Relaxed structures: Sc2In3

One point defect at a time was put into Sc2In3: In-on-Sc antisite; In vacancy (next to 8 In and 4 Sc); In vacancy (next to 4 In and 8 Sc). The perfect cell has 30 atoms. Its lattice was held, and the atoms relaxed.

A neutral In-on-Sc antisite in Sc2In3 (P4/m), 30-atom cell, relaxed in r2SCAN:
30
Lattice="7.1605 0 0 0 7.1605 0 0 0 13.2189" pbc="T T T"
In 0.003 0.057 0
Sc 4.354 1.459 0
In 1.478 2.853 0
Sc 5.862 4.458 0
Sc 2.686 5.648 0
In 2.247 0.736 2.231
In 6.401 2.224 2.232
In 4.891 6.424 2.182
In 3.64 3.598 2.256
In 0.724 4.943 2.292
In 7.148 0.001 4.427
Sc 4.439 1.401 4.412
Sc 5.774 4.47 4.406
Sc 2.696 5.717 4.418
Sc 1.404 2.672 4.451
In 2.254 0.706 6.609
In 6.395 2.253 6.609
In 3.587 3.571 6.609
In 0.745 4.884 6.609
In 4.896 6.405 6.609
In 7.148 0.001 8.792
Sc 4.439 1.401 8.807
Sc 1.404 2.672 8.768
Sc 5.774 4.47 8.813
Sc 2.696 5.717 8.801
In 0.724 4.943 10.927
In 2.247 0.736 10.988
In 6.401 2.224 10.987
In 3.64 3.598 10.963
In 4.891 6.424 11.036

A neutral In-on-Sc antisite in Sc2In3 (P4/m), 30-atom cell, relaxed in PBEsol:
30
Lattice="7.0928 0 0 0 7.0928 0 0 0 13.0644" pbc="T T T"
In 0.001 0.039 0
Sc 4.31 1.447 0
In 1.456 2.83 0
Sc 5.791 4.404 0
Sc 2.673 5.595 0
In 2.219 0.726 2.205
In 6.344 2.196 2.207
In 3.601 3.564 2.23
In 4.853 6.365 2.158
In 0.715 4.902 2.267
In 7.081 0.003 4.381
Sc 4.389 1.389 4.361
Sc 1.398 2.661 4.397
Sc 5.715 4.419 4.357
Sc 2.681 5.663 4.367
In 2.227 0.702 6.532
In 6.34 2.224 6.532
In 3.555 3.539 6.532
In 0.736 4.847 6.532
In 4.857 6.348 6.532
In 7.081 0.003 8.684
Sc 4.389 1.389 8.703
Sc 1.398 2.661 8.668
Sc 5.715 4.419 8.708
Sc 2.681 5.663 8.698
In 3.601 3.564 10.835
In 0.715 4.902 10.797
In 2.219 0.726 10.86
In 6.344 2.196 10.857
In 4.853 6.365 10.906

A neutral In vacancy (next to 8 In and 4 Sc) in Sc2In3 (P4/m), 30-atom cell, relaxed in r2SCAN:
{"group": "P4/m", "cell": {"a": 7.16, "c": 13.219}, "sites": [["In", "1d", 0.5, 0.5, 0.5], ["In", "2g", 0, 0, 0.3323], ["In", "2h", 0.5, 0.5, 0.1673], ["In", "4k", 0.1048, 0.6841, 0.5], ["In", "8l", 0.1008, 0.6911, 0.164], ["Sc", "4j", 0.1939, 0.3757, 0], ["Sc", "8l", 0.1965, 0.3763, 0.3315]]}

A neutral In vacancy (next to 8 In and 4 Sc) in Sc2In3 (P4/m), 30-atom cell, relaxed in PBEsol:
{"group": "P4/m", "cell": {"a": 7.093, "c": 13.064}, "sites": [["In", "1d", 0.5, 0.5, 0.5], ["In", "2g", 0, 0, 0.3332], ["In", "2h", 0.5, 0.5, 0.167], ["In", "4k", 0.1045, 0.685, 0.5], ["In", "8l", 0.1003, 0.6926, 0.1636], ["Sc", "4j", 0.1947, 0.3772, 0], ["Sc", "8l", 0.197, 0.3776, 0.3313]]}

A neutral In vacancy (next to 4 In and 8 Sc) in Sc2In3 (P4/m), 30-atom cell, relaxed in r2SCAN:
{"group": "P4/m", "cell": {"a": 7.16, "c": 13.219}, "sites": [["In", "1b", 0, 0, 0.5], ["In", "2g", 0, 0, 0.1545], ["In", "2h", 0.5, 0.5, 0.328], ["In", "4j", 0.1254, 0.6728, 0], ["In", "8l", 0.1029, 0.6873, 0.3335], ["Sc", "4k", 0.199, 0.3771, 0.5], ["Sc", "8l", 0.1919, 0.3738, 0.1672]]}

A neutral In vacancy (next to 4 In and 8 Sc) in Sc2In3 (P4/m), 30-atom cell, relaxed in PBEsol:
{"group": "P4/m", "cell": {"a": 7.093, "c": 13.064}, "sites": [["In", "1b", 0, 0, 0.5], ["In", "2g", 0, 0, 0.1573], ["In", "2h", 0.5, 0.5, 0.3285], ["In", "4j", 0.1221, 0.6768, 0], ["In", "8l", 0.1027, 0.6882, 0.3333], ["Sc", "4k", 0.1992, 0.3785, 0.5], ["Sc", "8l", 0.1933, 0.3761, 0.167]]}
